Relaxed structures: Fm-3m CaTe(100) on Fd-3m ZnAl2S4(100)

5 cells of CaTe(100) on 2 of ZnAl2S4(100), with [031] along [001]; the film is strained by −0.7% and −0.7% in the plane and +0.5% along its normal. The learned potential PET-MAD placed the film on the substrate, for up to three pairs of terminations. DFT then relaxed up to 6 Å on each side of the interface, with the rest of the substrate held and the rest of the film rigid, and the same atoms of each slab alone.

The interface (32 Al, 30 Ca, 64 S, 30 Te and 16 Zn atoms), relaxed in r2SCAN+rVV10:
172
Lattice="7.0583 7.0583 0 -7.0583 7.0583 0 0 0 53.76" pbc="T T F"
S -0.55 1.681 7.148
S -0.55 8.74 7.148
S -2.924 5.443 7.588
S 4.134 5.443 7.588
Al -1.651 7.12 8.025
Al 5.408 7.12 8.025
Zn -0.068 2.797 9.003
Zn -0.068 9.855 9.003
Al -3.469 5.366 9.847
Al 3.59 5.366 9.847
S -5.082 7.123 9.842
S 1.976 7.123 9.842
S 1.865 3.522 10.091
S 1.865 10.581 10.091
S -1.948 3.474 10.236
S -1.948 10.532 10.236
S -1.846 7.156 10.276
S 5.212 7.156 10.276
Al -3.617 8.799 10.438
Al 3.441 8.799 10.438
Zn -6.781 7.113 11.379
Zn 0.277 7.113 11.379
S -3.559 5.2 12.453
S 3.499 5.2 12.453
Al -1.79 3.596 12.615
Al 1.733 3.616 12.611
Al -1.79 10.655 12.615
Al 1.733 10.674 12.611
S 0.013 1.943 12.716
S -0.004 5.215 12.699
S -3.574 9.024 12.694
S 0.013 9.001 12.716
S 3.484 9.024 12.694
S -0.005 12.274 12.699
Zn -3.529 7.058 13.871
Zn 3.529 7.058 13.871
S -1.635 3.529 15.027
S 1.635 3.529 15.027
S -1.635 10.587 15.027
S 1.635 10.587 15.027
Al 0 1.765 15.119
Al 0 5.294 15.119
Al 0 8.823 15.119
Al 0 12.352 15.119
S -5.423 7.058 15.21
S -1.635 7.058 15.21
S 1.635 7.058 15.21
S 5.423 7.058 15.21
Zn -3.529 3.529 16.366
Zn 3.529 3.529 16.366
S 0 1.635 17.522
S 0 5.423 17.522
S 0 8.693 17.522
S 0 12.482 17.522
Al -5.294 7.058 17.614
Al -1.765 7.058 17.614
Al 1.765 7.058 17.614
Al 5.294 7.058 17.614
S -3.529 5.423 17.706
S 3.529 5.423 17.706
S -3.529 8.693 17.706
S 3.529 8.693 17.706
Zn 0 3.529 18.862
Zn 0 10.587 18.862
S -5.164 7.058 20.018
S -1.894 7.058 20.018
S 1.894 7.058 20.018
S 5.164 7.058 20.018
Al -3.529 5.294 20.11
Al 3.529 5.294 20.11
Al -3.529 8.823 20.11
Al 3.529 8.823 20.11
S -1.894 3.529 20.201
S 1.894 3.529 20.201
S -1.894 10.587 20.201
S 1.894 10.587 20.201
Zn 0 0 21.357
Zn 0 7.058 21.357
S 3.535 5.193 22.509
S -3.533 8.963 22.531
S 3.553 9.021 22.504
S -0.021 1.948 22.552
Al -1.769 3.625 22.629
Al 1.747 3.582 22.595
S -3.536 5.223 22.57
S -0.028 9.007 22.563
Al -1.799 10.631 22.621
Al 1.756 10.648 22.622
S -0.016 5.214 22.763
S -0.014 12.242 22.781
Zn 3.787 7.111 23.763
Zn -3.394 7.107 23.988
Al -0.01 1.688 24.81
Al -0.088 8.785 24.823
S 1.594 3.512 24.949
S 1.718 7.163 24.942
S 1.58 10.522 25.025
S -1.579 3.527 25.125
S -1.687 10.544 25.105
S -5.414 7.13 25.288
S 5.484 7.109 25.266
Al 0.01 12.43 25.303
Al 0.082 5.396 25.355
S -1.549 7.125 25.431
Zn 3.519 9.899 26.108
Zn -3.629 9.868 26.179
Al 2.231 6.974 27.135
S 0.746 5.511 27.634
S 0.219 12.321 27.6
S 3.541 8.524 27.849
Al -5.756 7.152 27.897
S -4.455 8.932 28.019
Te 3.57 5.764 30.49
Te -6.294 7.212 30.548
Ca -0.671 11.386 30.528
Ca 2.223 2.978 30.645
Ca 4.815 8.629 30.641
Te -0.7 4.256 30.707
Ca 0.714 7.104 30.731
Te -2 8.547 30.678
Te 2.087 10.066 30.767
Ca -3.397 5.726 30.873
Te 2.182 2.921 33.825
Ca -0.652 4.316 33.846
Ca 3.586 5.747 33.791
Ca -2.026 8.608 33.829
Te 4.994 8.552 33.82
Te -0.654 11.451 33.795
Te -3.483 5.783 33.913
Te 0.773 7.142 33.863
Ca -6.3 7.183 33.893
Ca 2.15 9.995 33.863
Ca 2.173 2.934 37.024
Te -0.65 4.346 37.024
Ca -3.474 5.757 37.024
Te 3.585 5.757 37.024
Te -6.297 7.169 37.024
Ca 0.762 7.169 37.024
Te -2.062 8.581 37.024
Ca 4.996 8.581 37.024
Te 2.173 9.992 37.024
Ca -0.65 11.404 37.024
Te 2.173 2.934 40.219
Ca -0.65 4.346 40.219
Te -3.474 5.757 40.219
Ca 3.585 5.757 40.219
Ca -6.297 7.169 40.219
Te 0.762 7.169 40.219
Ca -2.062 8.581 40.219
Te 4.996 8.581 40.219
Ca 2.173 9.992 40.219
Te -0.65 11.404 40.219
Ca 2.176 2.94 43.432
Te -0.647 4.348 43.378
Ca -3.47 5.763 43.432
Te 3.588 5.76 43.378
Te -6.293 7.171 43.378
Ca 0.765 7.174 43.432
Te -2.058 8.583 43.378
Ca 5 8.586 43.432
Te 2.177 9.995 43.378
Ca -0.647 11.409 43.432
Ca -0.65 4.349 46.476
Ca 3.585 5.761 46.476
Ca -6.296 7.173 46.476
Ca -2.061 8.584 46.476
Ca 2.174 9.996 46.476
Te 2.175 2.937 46.646
Te -3.472 5.76 46.646
Te 0.763 7.172 46.646
Te 4.998 8.583 46.646
Te -0.649 11.407 46.646

The strained slab of Fm-3m CaTe(100) alone (30 Ca and 30 Te atoms), relaxed in r2SCAN+rVV10:
60
Lattice="7.0583 7.0583 0 -7.0583 7.0583 0 0 0 30.24" pbc="T T F"
Te -0.623 4.347 7.097
Te 3.612 5.759 7.097
Te -6.269 7.171 7.095
Te -2.035 8.582 7.097
Te 2.202 9.994 7.098
Ca 2.201 2.936 7.268
Ca -3.444 5.759 7.269
Ca 0.789 7.17 7.267
Ca 5.025 8.581 7.267
Ca -0.621 11.406 7.27
Ca -0.622 4.347 10.307
Ca 3.613 5.759 10.306
Ca -6.269 7.171 10.306
Ca -2.033 8.583 10.307
Ca 2.201 9.995 10.305
Te 2.201 2.936 10.363
Te -3.446 5.76 10.363
Te 0.789 7.171 10.362
Te 5.023 8.583 10.362
Te -0.623 11.406 10.364
Ca 2.198 2.938 13.523
Te -0.625 4.35 13.523
Ca -3.449 5.761 13.523
Te 3.61 5.761 13.523
Te -6.272 7.173 13.523
Ca 0.786 7.173 13.523
Te -2.037 8.585 13.523
Ca 5.021 8.585 13.523
Te 2.198 9.996 13.523
Ca -0.625 11.408 13.523
Te 2.198 2.938 16.718
Ca -0.625 4.35 16.718
Te -3.449 5.761 16.718
Ca 3.61 5.761 16.718
Ca -6.272 7.173 16.718
Te 0.786 7.173 16.718
Ca -2.037 8.585 16.718
Te 5.021 8.585 16.718
Ca 2.198 9.996 16.718
Te -0.625 11.408 16.718
Ca 2.201 2.944 19.931
Te -0.622 4.352 19.877
Ca -3.445 5.767 19.931
Te 3.613 5.764 19.877
Te -6.269 7.176 19.877
Ca 0.79 7.179 19.931
Te -2.034 8.587 19.877
Ca 5.025 8.591 19.931
Te 2.201 9.999 19.877
Ca -0.622 11.414 19.931
Ca -0.625 4.354 22.975
Ca 3.61 5.765 22.975
Ca -6.271 7.177 22.975
Ca -2.037 8.588 22.975
Ca 2.199 10 22.975
Te 2.199 2.941 23.145
Te -3.447 5.764 23.145
Te 0.788 7.176 23.145
Te 5.023 8.588 23.145
Te -0.624 11.411 23.145
